Relaxed surfaces of Zr5Sn3O (P63/mcm)

Miller indices refer to the conventional cell with roughly a = 8.4 Å, c = 5.7 Å. A slab's termination, or an adsorbate's site, needn't be the most stable one. Unless it was free, the lattice is the bulk crystal's, which may come from another functional.

A (0001) slab (8 O, 24 Sn and 40 Zr atoms), relaxed in PBEsol:
72
Lattice="8.3719 0 0 0 14.5005 0 0 0 26.3995" pbc="T T F"
Zr 8.329 9.673 7.43
Zr 4.312 12.107 7.445
O 8.27 14.372 8.147
Sn 0.845 7.178 8.529
Sn 1.715 11.518 8.594
Sn 4.886 0.079 8.696
Sn 5.79 10.035 8.652
Sn 1.662 2.93 8.848
Sn 5.887 4.344 8.803
Zr 7.274 12.668 8.785
Zr 1.743 14.481 9.12
Zr 7.47 1.514 9.163
Zr 3.259 5.606 9.23
Zr 6.133 7.221 9.216
Zr 3.183 8.887 9.157
Zr 4.176 2.468 10.172
Zr 0.016 4.917 10.172
Zr 8.352 9.595 10.222
Zr 4.139 12.057 10.221
O 4.177 7.235 10.453
O 0.109 0.191 10.671
Sn 6.682 11.59 11.626
Sn 3.427 0.043 11.709
Sn 6.683 2.992 11.722
Sn 2.438 10.21 11.727
Zr 6.489 0.031 11.799
Sn 2.485 4.331 11.803
Sn 7.587 7.234 11.814
Zr 2.26 7.26 11.807
Zr 5.131 8.925 11.79
Zr 0.955 12.901 11.783
Zr 1.009 1.754 11.914
Zr 5.145 5.592 11.863
Zr 4.193 12.076 13.128
O 0.001 0.017 13.249
Zr 4.234 2.446 13.233
O 4.185 7.268 13.15
Zr 8.324 9.696 13.166
Zr 8.365 4.826 13.271
Zr 3.177 9.004 14.485
Zr 7.413 12.842 14.536
Zr 1.926 0.01 14.593
Zr 7.427 1.675 14.61
Zr 3.231 5.65 14.616
Zr 6.069 7.281 14.601
Sn 1.701 11.581 14.597
Sn 4.97 14.484 14.585
Sn 1.748 2.96 14.673
Sn 0.759 7.293 14.69
Sn 5.875 10.242 14.677
Sn 5.875 4.34 14.774
O 4.077 7.442 15.728
O 0.009 14.485 15.946
Zr 4.205 2.345 16.177
Zr 0.047 4.807 16.178
Zr 0.01 9.718 16.228
Zr 4.17 12.167 16.228
Zr 1.003 1.637 17.243
Zr 5.087 8.765 17.237
Zr 0.927 12.856 17.17
Zr 6.424 14.471 17.183
Zr 2.443 7.231 17.28
Zr 5.284 5.418 17.615
Sn 2.524 10.18 17.552
Sn 6.67 11.594 17.597
Sn 6.768 2.785 17.747
Sn 7.672 7.329 17.703
Sn 2.471 4.268 17.805
Sn 3.341 14.428 17.87
O 4.288 7.122 18.252
Zr 4.229 2.422 18.97
Zr 8.246 4.857 18.955

A (0001) slab (4 O, 12 Sn and 20 Zr atoms), relaxed in PBEsol with the first 18 atoms held:
36
Lattice="8.3719 0 0 -4.1859 7.2503 0 0 0 24.9745" pbc="T T F"
Zr 1.91 0 10.35
Sn 4.997 0 10.35
Zr -0.955 1.654 10.35
Sn 1.687 2.923 10.35
Sn -2.499 4.328 10.35
Zr 3.231 5.597 10.35
O 0 0 11.775
Zr 4.186 2.417 11.775
Zr 0 4.834 11.775
Sn 3.375 0 13.2
Zr 6.462 0 13.2
Zr 0.955 1.654 13.2
Sn -1.687 2.923 13.2
Sn 2.499 4.328 13.2
Zr -3.231 5.597 13.2
O 0 0 14.625
Zr 4.186 2.417 14.625
Zr 0 4.834 14.625
Sn 3.326 0 7.327
Sn -1.663 2.88 7.327
Sn 2.523 4.37 7.327
Zr 6.442 0 7.767
Zr 0.965 1.671 7.767
Zr -3.221 5.579 7.767
Zr 4.186 2.417 8.704
Zr 0 4.834 8.704
O 0 0 8.955
Zr 1.854 0 15.986
Zr -0.927 1.605 15.986
Zr 3.259 5.645 15.986
Sn 4.94 0 16.208
Sn 1.716 2.972 16.208
Sn -2.47 4.278 16.208
O 0 0 17.012
Zr 4.186 2.417 17.463
Zr 0 4.834 17.463

A (11-22) slab (10 O, 30 Sn and 50 Zr atoms), relaxed in PBEsol:
90
Lattice="10.1279 0 0 0 14.5005 0 0 0 25.8655" pbc="T T F"
Sn 6.761 0 7.456
Sn 5.893 4.387 7.754
Sn 5.893 10.114 7.754
Zr 1.8 1.638 8.019
Zr 1.8 12.863 8.019
Zr 8.012 2.53 8.131
Sn 0.227 4.33 8.13
Zr 3.06 4.731 8.147
Zr 3.06 9.769 8.147
Sn 0.227 10.17 8.13
Zr 8.012 11.971 8.131
O 3.219 0 8.302
Zr 6.099 7.25 8.389
Sn 9.561 0 8.624
O 8.215 7.25 8.642
Zr 0.34 7.25 8.681
Zr 4.811 1.639 8.973
Zr 4.811 12.861 8.973
Sn 3.242 7.25 9.592
Zr 8.227 5.49 9.952
Zr 8.227 9.01 9.952
Zr 9.886 2.415 10.433
Sn 2.648 2.96 10.44
Sn 2.648 11.54 10.44
Zr 9.886 12.085 10.433
Zr 4.805 4.873 10.531
Zr 4.805 9.628 10.531
Zr 2.464 0 10.594
O 4.778 0 10.633
Zr 7.191 0 10.634
O 9.917 7.25 10.732
Sn 6.984 2.897 10.798
Sn 6.984 11.604 10.798
Zr 1.384 5.595 11.284
Zr 1.384 8.906 11.284
Sn 6.297 7.25 11.356
Sn 9.952 0 12.084
Zr 4.837 1.655 12.339
Zr 4.837 12.846 12.339
Sn 9.278 4.299 12.667
Sn 9.278 10.201 12.667
Zr 9.076 7.25 12.848
O 6.415 0 12.933
Zr 1.351 2.356 12.933
Zr 6.415 4.807 12.933
O 1.351 7.25 12.933
Zr 6.415 9.694 12.933
Zr 1.351 12.144 12.933
Zr 3.755 7.25 13.017
Sn 3.553 4.299 13.199
Sn 3.553 10.201 13.199
Zr 7.993 1.655 13.526
Zr 7.993 12.846 13.526
Sn 2.879 0 13.781
Sn 6.534 7.25 14.51
Zr 1.319 5.595 14.581
Zr 1.319 8.906 14.581
Sn 5.847 2.897 15.068
O 2.913 7.25 15.133
Sn 5.847 11.604 15.068
Zr 5.64 0 15.231
O 8.052 0 15.232
Zr 0.239 0 15.271
Zr 8.026 4.873 15.334
Zr 8.026 9.628 15.334
Zr 2.944 2.415 15.433
Sn 0.055 2.96 15.425
Sn 0.055 11.54 15.425
Zr 2.944 12.085 15.433
Zr 4.603 5.49 15.914
Zr 4.603 9.01 15.914
Sn 9.589 7.25 16.273
Zr 8.02 1.639 16.893
Zr 8.02 12.861 16.893
Sn 3.27 0 17.241
Zr 2.363 7.25 17.184
O 4.615 7.25 17.223
Zr 6.732 7.25 17.477
O 9.612 0 17.564
Zr 4.819 2.53 17.734
Sn 2.476 4.33 17.735
Zr 9.77 4.731 17.718
Zr 9.77 9.769 17.718
Sn 2.476 10.17 17.735
Zr 4.819 11.971 17.734
Zr 0.902 1.638 17.846
Zr 0.902 12.863 17.846
Sn 6.938 4.387 18.111
Sn 6.938 10.114 18.111
Sn 6.069 0 18.409

A (10-12) slab (8 O, 24 Sn and 40 Zr atoms), relaxed in PBEsol:
72
Lattice="8.3719 0 0 0 15.5805 0 0 0 25.6093" pbc="T T F"
Sn 6.718 4.194 7.731
Sn 5.841 11.926 7.766
O 8.351 1.105 8.113
Zr 0.145 6.397 8.262
Zr 3.999 14.118 8.304
Sn 0.892 9.197 8.439
Sn 3.41 1.417 8.508
Zr 0.841 2.934 8.543
Zr 3.311 10.825 8.631
Zr 6.51 1.533 9.039
Zr 4.132 4.143 9.06
Zr 6.177 9.384 9.15
Zr 0.046 11.869 9.168
Zr 0.943 15.517 9.535
Sn 5.875 6.517 9.577
Zr 3.252 7.847 9.719
Sn 6.626 14.212 9.695
Sn 1.735 5.273 10.289
O 8.329 2.127 10.383
O 4.225 9.825 10.357
Sn 2.442 13.046 10.404
Zr 7.402 4.203 10.921
Zr 0.014 7.617 10.931
Zr 5.135 11.92 10.974
Zr 4.182 15.369 10.954
Sn 4.959 2.594 11.425
Zr 1.92 2.589 11.507
Zr 2.269 10.369 11.578
Sn 7.603 10.37 11.558
Zr 4.213 5.422 11.823
Zr 8.328 13.17 11.914
Zr 7.384 1.069 12.133
Zr 5.152 8.868 12.192
Sn 2.492 7.642 12.628
Sn 1.675 15.44 12.557
O 8.366 3.141 12.782
O 4.18 10.905 12.827
Sn 6.678 6.404 12.981
Sn 5.861 14.186 13.052
Zr 0.966 5.178 13.418
Zr 3.198 12.977 13.477
Zr 4.142 0.876 13.695
Zr 0.027 8.624 13.786
Zr 6.455 3.677 14.032
Sn 3.417 3.675 14.051
Zr 6.106 11.456 14.102
Sn 0.773 11.451 14.184
Zr 0.949 2.126 14.635
Zr 4.2 6.429 14.679
Zr 3.216 9.843 14.688
Zr 8.368 14.257 14.655
Sn 6.628 0.999 15.205
O 4.143 11.918 15.227
O 0.039 4.221 15.252
Sn 5.921 8.772 15.32
Zr 7.438 6.198 15.891
Sn 2.44 15.414 15.914
Sn 1.689 7.528 16.032
Zr 5.129 14.109 16.075
Zr 4.232 2.176 16.441
Zr 1.991 4.662 16.46
Zr 8.318 9.903 16.549
Zr 2.324 12.512 16.57
Zr 7.497 3.221 16.978
Zr 5.027 11.112 17.066
Sn 7.596 12.629 17.102
Sn 5.078 4.849 17.171
Zr 4.331 7.648 17.347
Zr 8.185 15.508 17.305
O 4.165 12.94 17.497
Sn 1.655 2.119 17.843
Sn 2.532 9.851 17.879

A (10-11) slab (6 O, 18 Sn and 30 Zr atoms), relaxed in PBEsol with the first 18 atoms held:
54
Lattice="8.3719 0 0 4.1859 9.2224 0 0 0 27.8548" pbc="T T F"
Zr 8.372 1.484 12.042
Sn 6.685 3.867 11.981
Sn 4.997 7.926 12.415
Zr 10.281 7.926 12.415
Sn 2.499 2.762 12.849
Zr 4.186 5.145 12.789
Zr 7.417 6.626 13.437
O 8.372 8.807 13.535
Zr 5.141 1.765 13.633
Sn 10.059 5.628 14.221
Zr 8.372 3.245 14.282
Zr 2.276 0.465 14.656
Sn 7.561 0.465 14.656
Zr 4.186 6.907 15.029
Sn 5.873 4.524 15.09
Zr 9.327 8.387 15.678
O 4.186 1.345 15.776
Zr 3.231 3.526 15.874
Sn 6.661 0.356 7.53
Zr 4.045 7.128 7.536
Sn 4.914 4.389 7.775
Zr 4.178 1.523 8.178
Sn 6.67 8.377 8.224
Zr 10.251 4.635 8.32
Zr 7.304 3.162 9.127
O 8.384 5.255 9.178
Zr 9.292 7.474 9.304
Sn 1.65 2.088 9.616
Zr 4.202 8.923 9.781
Zr 6.483 6.116 10.108
Sn 3.414 6.189 10.217
Zr 4.177 3.353 10.501
Sn 5.845 0.969 10.565
Zr 9.353 4.872 11.269
O 8.351 7.033 11.34
Zr 3.202 0.015 11.368
Sn 6.695 7.438 16.526
Zr 8.337 4.997 16.58
Zr 6.081 2.165 16.854
Sn 9.15 2.194 16.891
Sn 10.838 6.294 17.227
Zr 4.108 8.685 17.363
O 4.165 3.14 17.842
Zr 3.222 0.887 17.884
Zr 5.178 5.348 18.054
Zr 2.195 3.964 18.875
Zr 8.505 6.877 18.858
Sn 5.889 0.099 19.19
Sn 7.627 4.09 19.416
Zr 8.564 1.319 19.607
Zr 5.008 2.875 19.734
Sn 5.944 8.06 19.705
O 3.939 4.78 19.946
Zr 3.343 6.807 19.973
